Relaxed structures from a DFT study of F on O's site in amorphous InGaZnO4 (cooled at 270 K/ps)

They can include metastable forms and reference structures, such as a clean host or a free molecule. Learned potentials proposed many of the starting structures, and made any amorphous part.

A periodic cell (1 F, 24 Ga, 24 In, 95 O and 24 Zn atoms, charge +1), relaxed in r2SCAN:
168
Lattice="13.0541 0 0 0 13.0541 0 0 0 13.0541" pbc="T T T"
O 9.864 2.038 0.348
O 11.309 4.199 0.296
In 4.709 7.01 0.431
O 4.267 11.884 0.412
O 9.996 11.816 0.579
O 7.275 10.243 0.68
Zn 3.594 3.766 0.755
O 9.794 8.144 0.775
Zn 6.66 4.706 0.906
O 0.183 12.169 1.028
In 2.321 12.415 1.024
O 0.312 2.327 1.123
O 2.129 10.155 1.078
O 4.735 9.233 1.166
O 3.649 1.893 1.273
Ga 11.482 2.584 1.339
Zn 9.455 0.439 1.434
In 9.214 10.055 1.367
O 8.77 4.821 1.541
Zn 12.258 6.879 1.528
Ga 0.333 10.033 1.503
Zn 5.67 1.703 1.617
O 6.178 6.361 1.747
O 0.496 5.301 1.856
In 5.669 11.058 1.854
Zn 9.436 6.595 2.057
O 3.121 7.243 2.168
Ga 3.195 9.067 2.228
O 6.252 3.387 2.334
O 0.035 8.412 2.301
O 11.157 0.684 2.514
O 3.025 4.351 2.571
O 5.654 0.082 2.689
In 2.006 2.322 2.688
Ga 2.027 5.911 2.746
Ga 12.456 12.543 2.717
O 8.445 1.439 2.837
Zn 8.178 3.483 2.902
O 2.304 0.083 2.991
O 11.183 3.228 3.041
O 11.17 6.529 3.142
O 10.077 9.881 3.221
O 13.049 10.881 3.218
Zn 4.752 3.861 3.515
Ga 6.652 6.558 3.478
O 3.339 10.327 3.516
O 6.824 10.893 3.606
In 12.478 4.708 3.716
O 8.436 6.701 3.721
Zn 4.079 0.396 3.896
In 11.76 8.685 3.889
In 7.229 0.047 4.108
Zn 1.721 11.479 4.062
In 10.115 1.735 4.17
O 3.69 2.318 4.268
O 1.088 6.015 4.346
O 5.847 8.021 4.289
F 0.023 0.114 4.434
O 0.876 3.013 4.434
O 5.636 5.295 4.47
O 9.161 12.553 4.593
O 8.987 3.74 4.728
Ga 9.43 10.732 4.739
Ga 6.502 9.627 4.927
In 9.838 6.128 5.159
O 0.322 8.909 5.299
Zn 3.232 9.74 5.358
O 7.13 1.828 5.528
In 4.546 6.765 5.475
O 5.174 12.888 5.478
Zn 12.981 1.745 5.61
O 11.525 4.941 5.565
Ga 1.178 7.344 5.628
O 2.906 7.915 5.59
O 10.794 8.037 5.658
O 8.164 9.781 5.724
O 10.946 10.787 5.796
In 2.558 3.005 5.927
O 2.46 11.522 5.874
O 11.137 1.598 5.986
O 5.093 9.852 6.138
Ga 8.079 3.296 6.249
O 3.457 4.977 6.253
Ga 5.733 1.239 6.52
Zn 12.053 9.453 6.61
Zn 10.658 12.457 6.605
Zn 5.139 4.272 6.723
Zn 9.281 8.616 6.844
Zn 4.359 11.65 6.77
O 1.393 1.364 6.904
O 8.845 6.73 6.904
Zn 1.126 12.4 7.022
O 4.41 2.423 7.109
O 6.902 4.368 7.125
In 12.614 4.81 7.235
O 0.87 6.578 7.303
O 9.258 0.427 7.398
O 5.299 6.896 7.402
O 1.416 3.863 7.617
O 12.326 12.53 7.657
Ga 10.483 1.839 7.806
O 9.195 3.214 7.819
Zn 2.529 5.55 7.915
In 7.207 6.367 8.01
In 5.041 8.897 8.118
O 6.179 0.671 8.216
O 12.077 2.955 8.36
O 12.63 9.233 8.449
O 4.743 10.966 8.528
Ga 1.139 2.257 8.604
O 9.694 9.682 8.568
O 1.896 11.697 8.623
Zn 7.983 0.045 8.681
O 7.013 8.505 8.785
O 3.164 8.467 8.889
O 11.937 5.673 9.034
Zn 12.978 7.278 8.956
In 4.671 1.72 9.184
In 1.663 9.8 9.338
Ga 12.154 12.935 9.435
O 10.664 0.97 9.52
Ga 8.551 3.678 9.515
Ga 8.12 9.755 9.529
Ga 11.229 9.786 9.559
O 2.744 2.358 9.685
O 7.601 5.222 9.691
O 3.032 5.612 9.726
O 7.459 11.508 9.681
O 0.625 0.9 9.87
Ga 11.728 4.08 9.899
Ga 5.613 11.547 10.008
In 2.382 12.686 10.347
O 8.068 2.03 10.397
O 11.77 11.357 10.394
O 5.335 3.113 10.539
Zn 2.916 7.34 10.483
O 0.916 8.081 10.465
O 4.537 13.027 10.512
O 10.085 3.734 10.656
O 11.153 8.478 10.906
In 3.532 4.115 10.984
O 13.001 3.593 11.076
O 2.205 10.762 11.169
O 8.482 9.164 11.3
O 5.517 10.206 11.315
In 10.133 1.694 11.376
Zn 7.373 6.011 11.434
Ga 6.758 2.612 11.621
O 9.299 6.146 11.945
Ga 12.79 8.328 11.853
O 11.952 0.732 11.975
Ga 9.735 7.894 11.983
In 0.728 1.871 12.061
O 6.368 7.462 12.168
O 3.329 7.907 12.216
Ga 6.831 9.232 12.228
O 2.313 0.507 12.271
O 7.62 4.099 12.335
In 3.657 9.966 12.398
Zn 4.429 0.58 12.495
O 2.097 3.742 12.484
In 11.785 11.794 12.509
O 12.633 6.747 12.711
O 6.14 1.393 12.806
In 0.247 4.763 12.841
O 4.676 4.95 12.761
Ga 9.522 4.527 12.894
O 12.498 9.822 12.92

A periodic cell (1 F, 24 Ga, 24 In, 95 O and 24 Zn atoms, charge +1), relaxed in HSE06:
168
Lattice="13.0541 0 0 0 13.0541 0 0 0 13.0541" pbc="T T T"
O 9.931 1.996 0.339
O 11.283 4.233 0.293
In 4.713 7.008 0.421
O 4.264 11.887 0.431
O 10.021 11.787 0.575
Zn 3.552 3.774 0.743
O 7.284 10.243 0.705
O 9.784 8.147 0.776
Zn 6.67 4.722 0.928
O 0.186 12.176 1.026
In 2.321 12.425 1.024
O 0.297 2.336 1.1
O 2.136 10.168 1.075
O 4.736 9.244 1.172
O 3.621 1.907 1.289
Ga 11.483 2.624 1.329
Zn 9.495 0.419 1.435
In 9.224 10.051 1.371
O 8.769 4.818 1.532
Zn 12.276 6.886 1.526
Ga 0.342 10.041 1.491
Zn 5.645 1.708 1.616
O 0.481 5.295 1.845
O 6.173 6.381 1.752
In 5.669 11.058 1.86
Zn 9.433 6.584 2.083
O 3.092 7.243 2.131
Ga 3.19 9.062 2.215
O 6.248 3.389 2.331
O 0.017 8.431 2.291
O 11.162 0.659 2.553
O 3.003 4.35 2.563
O 5.65 0.088 2.697
In 2.006 2.325 2.701
Ga 2.014 5.909 2.728
Ga 12.47 12.539 2.721
O 8.454 1.409 2.811
Zn 8.18 3.448 2.888
O 2.299 0.081 2.983
O 11.21 3.218 3.043
O 11.169 6.548 3.142
O 10.066 9.889 3.227
O 0 10.878 3.204
Zn 4.738 3.866 3.499
Ga 6.638 6.558 3.488
O 3.316 10.296 3.52
O 6.778 10.903 3.62
In 12.458 4.72 3.716
O 8.426 6.632 3.746
Zn 4.075 0.404 3.9
In 11.764 8.716 3.876
In 7.232 0.058 4.086
Zn 1.73 11.469 4.064
In 10.119 1.719 4.167
O 3.681 2.328 4.275
O 1.071 6.004 4.322
O 5.867 8.011 4.329
F 0.044 0.096 4.441
O 0.883 3.008 4.437
O 5.597 5.308 4.452
O 9.136 12.551 4.585
O 8.996 3.601 4.711
Ga 9.434 10.746 4.751
Ga 6.489 9.637 4.94
In 9.866 6.217 5.18
O 0.313 8.875 5.29
Zn 3.226 9.698 5.352
O 7.089 1.787 5.534
In 4.557 6.753 5.507
O 5.104 12.871 5.503
Zn 12.994 1.732 5.611
O 11.515 4.991 5.564
Ga 1.174 7.316 5.614
O 2.902 7.868 5.562
O 10.775 8.099 5.638
O 8.156 9.799 5.72
O 10.95 10.806 5.8
In 2.558 3.012 5.923
O 2.422 11.462 5.893
O 11.147 1.579 5.983
O 5.076 9.83 6.15
Ga 8.066 3.249 6.231
O 3.464 4.958 6.283
Ga 5.701 1.2 6.527
Zn 12.07 9.467 6.599
Zn 10.711 12.473 6.622
Zn 5.147 4.235 6.733
Zn 4.306 11.617 6.782
O 1.424 1.359 6.897
O 8.878 6.764 6.93
Zn 9.269 8.66 6.865
O 6.923 4.409 7.033
O 4.413 2.414 7.126
Zn 1.134 12.392 7.055
In 12.587 4.805 7.239
O 0.858 6.558 7.288
O 9.28 0.41 7.403
O 5.324 6.902 7.41
O 1.384 3.845 7.606
O 12.346 12.542 7.707
Ga 10.471 1.845 7.801
O 9.146 3.181 7.819
Zn 2.504 5.524 7.925
In 7.227 6.36 7.985
In 5.061 8.892 8.127
O 6.177 0.667 8.224
O 12.02 2.988 8.339
O 12.634 9.244 8.447
O 4.771 10.948 8.533
Ga 1.208 2.239 8.591
O 9.698 9.695 8.591
O 1.939 11.692 8.642
Zn 7.977 13.053 8.637
O 7.025 8.503 8.791
Zn 12.984 7.29 8.94
O 3.183 8.482 8.894
O 11.956 5.676 9.039
In 4.697 1.723 9.201
In 1.689 9.804 9.349
O 10.664 0.998 9.523
Ga 8.549 3.674 9.52
Ga 8.122 9.752 9.545
Ga 12.155 12.971 9.481
Ga 11.242 9.799 9.56
O 2.783 2.377 9.672
O 7.585 5.213 9.662
O 3.023 5.608 9.732
O 7.456 11.498 9.683
O 0.661 0.919 9.855
Ga 11.723 4.082 9.89
Ga 5.615 11.539 10.013
O 8.076 2.058 10.437
O 11.772 11.364 10.398
In 2.388 12.678 10.364
O 5.335 3.12 10.547
Zn 2.922 7.344 10.477
O 0.918 8.098 10.454
O 4.535 13.022 10.506
O 10.081 3.752 10.652
O 11.155 8.496 10.915
In 3.539 4.125 10.983
O 12.954 3.574 11.1
O 2.233 10.761 11.171
O 8.475 9.177 11.315
O 5.527 10.229 11.346
In 10.153 1.717 11.37
Zn 7.366 6.027 11.4
Ga 6.759 2.636 11.636
Ga 12.796 8.329 11.844
O 11.979 0.694 11.893
O 9.289 6.176 11.918
Ga 9.734 7.917 11.986
In 0.725 1.87 12.061
O 6.374 7.472 12.176
O 3.36 7.921 12.205
Ga 6.832 9.241 12.25
O 2.307 0.507 12.272
O 7.613 4.13 12.338
In 3.667 9.968 12.407
Zn 4.448 0.551 12.482
O 2.078 3.753 12.45
In 11.793 11.788 12.506
O 12.661 6.752 12.704
O 6.124 1.417 12.807
In 0.23 4.763 12.832
O 4.649 4.959 12.76
Ga 9.51 4.579 12.877
O 12.528 9.829 12.904

A periodic cell (24 Ga, 24 In, 96 O and 24 Zn atoms), relaxed in r2SCAN:
168
Lattice="13.0541 0 0 0 13.0541 0 0 0 13.0541" pbc="T T T"
O 9.842 2.063 0.339
O 11.314 4.195 0.257
O 4.258 11.941 0.448
In 4.721 7.1 0.482
O 9.973 11.868 0.61
Zn 3.66 3.892 0.725
O 7.309 10.275 0.728
O 9.835 8.207 0.776
Zn 6.712 4.803 0.91
In 2.273 12.377 1.041
O 0.337 2.437 1.072
O 2.034 10.177 1.074
O 3.778 2.025 1.204
O 0.186 12.192 1.152
Ga 11.493 2.582 1.328
O 4.666 9.322 1.265
Zn 9.457 0.497 1.478
O 8.794 4.904 1.523
Ga 0.208 9.985 1.498
In 9.273 10.107 1.457
Zn 5.804 1.801 1.582
Zn 12.329 6.929 1.57
O 6.151 6.399 1.805
O 0.519 5.322 1.874
In 5.706 11.12 1.85
Zn 9.456 6.683 2.08
O 3.134 7.311 2.211
O 6.313 3.48 2.346
Ga 3.068 9.146 2.277
O 0.213 8.374 2.394
O 11.185 0.798 2.498
O 3.057 4.425 2.546
O 5.781 0.166 2.638
In 2.067 2.389 2.611
Ga 2.035 5.975 2.755
O 12.021 10.638 2.76
Ga 12.305 12.453 2.823
O 2.512 0.242 2.912
O 8.485 1.528 2.892
Zn 8.235 3.589 2.917
O 11.167 3.342 2.989
O 11.185 6.601 3.146
O 9.631 9.527 3.374
Zn 4.782 3.937 3.491
Ga 6.652 6.584 3.532
O 3.055 10.407 3.581
In 12.516 4.723 3.719
O 8.435 6.616 3.738
O 6.723 10.94 3.676
Zn 4.242 0.556 3.831
In 11.68 8.766 3.864
In 7.277 0.092 4.135
In 10.177 1.869 4.164
Zn 1.88 11.917 4.212
O 3.751 2.416 4.266
O 5.84 8.04 4.331
O 0.896 2.96 4.37
O 1.111 6.011 4.37
O 0.159 12.789 4.383
O 5.629 5.329 4.536
O 9.177 12.481 4.513
O 9.025 3.8 4.762
Ga 9.313 10.665 4.786
Ga 6.443 9.659 4.978
In 9.859 6.149 5.179
O 0.284 8.97 5.282
Zn 0.034 1.426 5.36
Zn 3.087 9.803 5.419
O 7.167 1.877 5.546
In 4.501 6.823 5.496
O 5.243 12.948 5.451
O 11.545 4.95 5.556
Ga 1.122 7.39 5.604
O 2.854 7.958 5.603
O 10.797 8.037 5.695
O 10.869 10.749 5.788
O 11.223 1.562 5.936
In 2.536 3.021 5.905
O 8.051 9.823 5.879
O 2.557 11.613 6.019
O 3.449 5.005 6.243
O 5.009 9.872 6.152
Ga 8.108 3.337 6.274
Ga 5.758 1.295 6.525
Zn 10.698 12.493 6.48
Zn 5.156 4.296 6.63
Zn 12.029 9.471 6.62
Zn 4.428 11.708 6.778
O 1.401 1.366 6.88
O 8.829 6.737 6.918
Zn 9.272 8.624 6.864
O 4.417 2.456 7.103
Zn 1.106 12.411 7.071
O 6.9 4.374 7.154
In 12.629 4.803 7.223
O 9.294 0.452 7.346
O 0.853 6.601 7.283
O 5.285 6.949 7.411
O 1.43 3.875 7.609
O 12.296 12.519 7.664
Ga 10.532 1.837 7.778
O 9.245 3.236 7.815
Zn 2.524 5.577 7.896
In 7.182 6.392 8.017
In 5.041 8.953 8.137
O 6.204 0.711 8.217
O 12.098 2.956 8.361
O 12.624 9.259 8.462
Zn 8.017 0.052 8.627
Ga 1.127 2.253 8.573
O 9.694 9.701 8.582
O 4.784 11.03 8.553
O 1.816 11.723 8.703
O 6.997 8.53 8.832
Zn 12.971 7.301 8.934
O 3.178 8.526 8.926
O 11.949 5.679 9.016
In 4.677 1.751 9.184
In 1.656 9.826 9.396
Ga 12.144 12.93 9.444
O 10.658 0.982 9.519
Ga 8.579 3.721 9.504
Ga 8.119 9.792 9.533
Ga 11.227 9.815 9.578
O 2.736 2.356 9.677
O 7.618 5.262 9.698
O 3.032 5.657 9.706
O 7.479 11.555 9.682
O 0.607 0.921 9.873
Ga 11.751 4.095 9.896
Ga 5.634 11.612 10.048
O 8.077 2.089 10.384
O 11.753 11.379 10.438
In 2.401 12.733 10.378
O 4.547 0.033 10.549
O 5.332 3.156 10.535
Zn 2.94 7.371 10.501
O 0.924 8.078 10.461
O 10.106 3.763 10.65
O 11.158 8.46 10.88
In 3.536 4.163 10.965
O 13.038 3.631 11.064
O 2.236 10.806 11.207
O 8.507 9.225 11.307
In 10.126 1.716 11.375
Zn 7.372 6.066 11.439
O 5.551 10.276 11.365
Ga 6.771 2.664 11.607
Ga 12.785 8.316 11.836
O 9.303 6.197 11.939
O 11.951 0.759 12.011
In 0.728 1.901 12.037
Ga 9.745 7.945 11.996
O 6.411 7.528 12.232
O 3.366 7.969 12.223
O 2.292 0.537 12.312
O 7.629 4.15 12.336
Ga 6.879 9.298 12.257
In 3.68 10.021 12.44
O 2.135 3.808 12.478
Zn 4.394 0.693 12.591
In 11.797 11.832 12.585
O 4.711 5.071 12.718
O 12.659 6.763 12.743
O 6.189 1.415 12.777
Ga 9.542 4.58 12.883
In 0.258 4.762 12.871
O 12.486 9.825 12.868

A periodic cell (1 F, 24 Ga, 24 In, 95 O and 24 Zn atoms, charge -1), relaxed in r2SCAN:
168
Lattice="13.0541 0 0 0 13.0541 0 0 0 13.0541" pbc="T T T"
O 11.13 4.484 0.216
O 9.854 2.022 0.321
O 4.319 11.949 0.321
In 4.697 6.976 0.404
O 9.926 11.803 0.513
O 4.191 1.753 0.689
Zn 3.555 3.581 0.742
O 7.197 10.271 0.681
O 13.053 2.629 0.815
O 9.698 8.148 0.791
Zn 6.605 4.718 0.858
In 2.741 0.17 1.191
Ga 11.273 2.89 1.2
O 2.181 9.991 1.211
O 0.09 12.037 1.152
O 4.728 9.285 1.303
O 8.705 4.797 1.419
In 9.127 10.085 1.377
Zn 9.545 0.417 1.451
Zn 6.058 1.765 1.518
Ga 0.403 10.126 1.465
O 6.279 6.443 1.635
Zn 12.26 6.923 1.625
O 0.47 5.289 1.917
In 5.588 11.181 1.897
Zn 9.411 6.518 2.029
O 3.191 7.056 2.103
O 12.914 8.561 2.315
Ga 3.179 8.892 2.273
O 6.261 3.483 2.4
O 2.981 4.192 2.527
O 5.821 0.22 2.636
O 11.108 0.446 2.738
Ga 2.064 5.795 2.736
O 8.48 1.464 2.772
Ga 12.55 12.494 2.849
In 1.787 2.311 2.86
Zn 8.248 3.522 2.866
O 3.357 12.164 2.939
O 11.198 3.188 3.002
O 11.101 6.387 3.123
O 10.1 10.039 3.188
Ga 6.613 6.6 3.398
O 0.198 10.881 3.442
Zn 4.705 3.923 3.521
O 6.937 11.041 3.563
In 12.448 4.707 3.746
O 8.387 6.472 3.718
Zn 4.27 0.485 3.925
Zn 2.087 11.22 3.939
O 6.123 8.285 3.967
In 11.922 9.138 4
O 3.113 9.321 4.022
In 7.291 0.138 4.106
F 0.465 0.344 4.239
In 10.143 1.701 4.174
O 3.719 2.308 4.299
O 5.199 5.719 4.3
O 1.126 6.056 4.318
O 0.842 3.128 4.609
O 9.027 3.567 4.691
Ga 9.514 10.877 4.72
O 9.195 12.669 4.696
Ga 6.67 9.791 4.883
In 9.955 6.3 5.075
In 4.458 7.758 5.084
O 7.013 1.833 5.501
O 0.412 8.797 5.548
O 5.265 12.788 5.489
O 11.53 5.023 5.587
O 10.84 8.209 5.573
Zn 13.019 1.749 5.686
O 8.29 9.92 5.743
O 11.148 10.861 5.656
Ga 1.216 7.102 5.786
Zn 2.198 9.581 5.853
O 2.4 11.45 5.93
O 11.185 1.528 6.014
O 5.206 9.696 6.033
In 2.655 2.947 6.052
Ga 7.955 3.314 6.141
Zn 5.092 5.095 6.25
O 3.251 4.906 6.32
O 2.833 7.83 6.307
Ga 5.688 1.174 6.557
Zn 4.348 11.437 6.564
Zn 10.777 12.505 6.595
Zn 12.019 9.477 6.731
O 6.8 4.554 6.756
Zn 9.325 8.683 6.84
O 8.987 6.8 6.874
O 1.417 1.306 6.95
O 5.426 7 6.986
Zn 1.137 12.384 7.146
O 4.305 2.192 7.2
O 9.258 0.358 7.339
In 12.49 4.721 7.323
O 0.755 6.421 7.427
Ga 10.342 1.851 7.786
O 8.976 3.17 7.754
O 1.285 3.771 7.797
In 7.258 6.385 7.822
O 12.33 12.419 7.769
Zn 2.487 5.431 8.01
In 5.035 8.807 8.068
O 6.245 0.646 8.237
O 11.731 3.039 8.379
O 4.784 10.889 8.39
O 12.625 9.206 8.517
O 9.707 9.664 8.583
Zn 7.998 12.989 8.614
Ga 1.286 2.161 8.673
O 1.95 11.682 8.727
O 7.016 8.423 8.762
Zn 12.912 7.23 9.031
O 11.765 5.713 9.078
O 3.267 8.472 9.066
In 4.711 1.654 9.205
In 1.715 9.769 9.442
O 10.534 0.94 9.486
Ga 8.465 3.685 9.466
O 7.473 5.212 9.534
Ga 8.101 9.698 9.512
Ga 12.058 12.948 9.531
Ga 11.224 9.77 9.623
O 7.425 11.431 9.622
O 2.79 2.247 9.796
O 3.119 5.576 9.779
O 0.566 0.91 9.854
Ga 11.588 4.125 9.948
Ga 5.566 11.449 9.923
O 8.046 2.033 10.315
O 11.706 11.334 10.439
O 0.921 8.017 10.479
In 2.369 12.675 10.495
O 4.573 12.955 10.515
Zn 2.946 7.289 10.58
O 5.319 2.975 10.659
O 9.941 3.768 10.71
O 12.928 3.654 11.044
In 3.549 4.046 11.044
O 11.148 8.454 10.954
Zn 7.245 6.091 11.248
O 2.177 10.727 11.239
In 9.998 1.644 11.347
O 8.434 9.216 11.304
O 5.442 10.203 11.304
Ga 6.836 2.591 11.621
O 11.83 0.63 11.802
O 9.156 6.264 11.765
Ga 12.814 8.291 11.888
In 0.542 1.867 11.976
Ga 9.676 7.962 11.998
O 6.282 7.502 12.074
O 7.535 4.194 12.216
Ga 6.761 9.271 12.226
O 1.978 0.457 12.323
O 3.308 7.95 12.288
Zn 5.011 0.43 12.398
O 2.08 3.729 12.484
In 3.592 10.036 12.557
In 11.781 11.764 12.57
Ga 9.388 4.67 12.696
O 6.744 1.224 12.798
O 4.671 4.898 12.826
O 12.732 6.758 12.815
In 0.215 4.716 12.897
O 12.578 9.816 12.873

A periodic cell (1 F, 24 Ga, 24 In, 95 O and 24 Zn atoms, charge -1), relaxed in HSE06:
168
Lattice="13.0541 0 0 0 13.0541 0 0 0 13.0541" pbc="T T T"
O 11.111 4.501 0.213
O 9.877 2.007 0.3
O 4.325 11.959 0.343
In 4.695 6.965 0.397
O 9.928 11.78 0.502
O 4.194 1.767 0.668
Zn 3.533 3.591 0.73
O 7.21 10.263 0.699
O 13.023 2.64 0.765
O 9.689 8.15 0.786
Zn 6.607 4.728 0.868
O 0.046 12.012 1.145
In 2.759 0.223 1.189
Ga 11.262 2.909 1.189
O 2.172 9.964 1.215
O 4.729 9.31 1.321
Zn 9.566 0.41 1.437
O 8.695 4.79 1.412
Ga 0.398 10.125 1.441
In 9.14 10.077 1.375
Zn 6.049 1.762 1.513
Zn 12.284 6.92 1.635
O 6.252 6.444 1.653
O 0.468 5.275 1.915
In 5.605 11.188 1.89
Zn 9.411 6.503 2.035
O 3.171 7.06 2.083
O 12.837 8.601 2.3
Ga 3.185 8.889 2.278
O 6.26 3.479 2.397
O 2.991 4.199 2.525
O 5.814 0.223 2.643
Ga 2.061 5.788 2.723
O 11.096 0.419 2.751
O 8.483 1.448 2.756
Ga 12.553 12.494 2.841
In 1.829 2.317 2.91
Zn 8.247 3.499 2.86
O 3.309 12.215 2.934
O 11.211 3.168 2.995
O 11.098 6.354 3.111
O 10.076 10.062 3.196
Ga 6.615 6.609 3.407
O 0.203 10.893 3.446
Zn 4.711 3.939 3.517
O 6.9 11.06 3.576
In 12.441 4.694 3.741
O 8.388 6.459 3.724
Zn 4.273 0.48 3.942
O 6.136 8.287 3.991
In 11.914 9.201 4.001
O 3.131 9.332 4.02
Zn 2.09 11.238 3.951
In 7.289 0.154 4.092
F 0.455 0.352 4.229
In 10.145 1.68 4.167
O 3.717 2.318 4.316
O 5.2 5.734 4.31
O 1.124 6.042 4.301
O 0.85 3.128 4.626
O 9.022 3.504 4.686
Ga 9.505 10.899 4.73
O 9.17 12.681 4.698
Ga 6.662 9.807 4.889
In 9.976 6.341 5.061
In 4.478 7.769 5.101
O 6.992 1.816 5.508
O 10.827 8.241 5.548
O 0.402 8.773 5.53
O 5.237 12.781 5.509
O 11.537 5.053 5.578
Zn 13.026 1.745 5.696
O 8.28 9.941 5.742
O 11.144 10.865 5.657
Ga 1.212 7.082 5.767
Zn 2.186 9.551 5.824
O 11.187 1.517 6.008
O 5.21 9.687 6.049
O 2.389 11.42 5.951
In 2.665 2.934 6.072
Ga 7.947 3.295 6.133
Zn 5.098 5.113 6.256
O 2.831 7.8 6.27
O 3.266 4.868 6.358
Ga 5.68 1.155 6.569
Zn 4.334 11.42 6.579
Zn 10.816 12.505 6.614
O 6.816 4.561 6.732
Zn 12.023 9.457 6.723
O 8.985 6.815 6.849
Zn 9.309 8.699 6.834
O 1.432 1.306 6.96
O 5.443 7.007 6.995
O 4.301 2.165 7.219
Zn 1.157 12.382 7.181
In 12.478 4.729 7.317
O 9.283 0.329 7.359
O 0.754 6.41 7.408
Ga 10.333 1.848 7.778
O 8.948 3.141 7.751
O 1.256 3.761 7.806
In 7.275 6.377 7.803
O 12.349 12.432 7.797
Zn 2.467 5.41 8.023
In 5.054 8.802 8.08
O 6.244 0.643 8.247
O 11.69 3.073 8.354
O 4.796 10.872 8.404
O 12.618 9.207 8.514
O 9.703 9.65 8.592
Zn 7.987 12.956 8.591
Ga 1.311 2.156 8.68
O 7.022 8.411 8.769
O 1.959 11.678 8.766
Zn 12.926 7.241 9.011
O 11.784 5.72 9.073
O 3.278 8.477 9.053
In 4.72 1.653 9.215
O 10.552 0.972 9.486
Ga 8.469 3.687 9.459
O 7.483 5.218 9.514
Ga 8.101 9.687 9.52
In 1.751 9.772 9.473
Ga 11.224 9.761 9.622
O 7.418 11.412 9.621
Ga 12.057 12.96 9.557
O 2.808 2.253 9.794
O 3.123 5.571 9.787
O 0.581 0.915 9.858
Ga 11.587 4.133 9.933
Ga 5.564 11.439 9.936
O 8.055 2.055 10.332
O 11.681 11.331 10.432
O 0.928 8.031 10.471
In 2.376 12.675 10.523
O 4.572 12.952 10.515
Zn 2.961 7.294 10.574
O 5.318 2.977 10.657
O 9.942 3.781 10.698
O 12.903 3.641 11.044
In 3.552 4.047 11.042
O 11.147 8.449 10.957
Zn 7.247 6.099 11.231
In 10.01 1.666 11.333
O 8.429 9.214 11.309
O 5.451 10.218 11.334
O 2.22 10.732 11.252
Ga 6.836 2.606 11.621
O 11.827 0.6 11.765
O 9.151 6.274 11.759
Ga 12.816 8.275 11.879
In 0.518 1.856 11.966
Ga 9.673 7.966 11.997
O 6.293 7.503 12.092
O 7.529 4.208 12.213
Ga 6.764 9.271 12.242
O 1.96 0.462 12.334
O 3.347 7.964 12.277
Zn 5.024 0.422 12.398
O 2.074 3.749 12.462
In 3.603 10.041 12.586
In 11.764 11.745 12.554
Ga 9.376 4.687 12.689
O 6.741 1.239 12.791
O 4.664 4.903 12.82
O 12.766 6.751 12.817
O 12.606 9.816 12.835
In 0.204 4.703 12.889
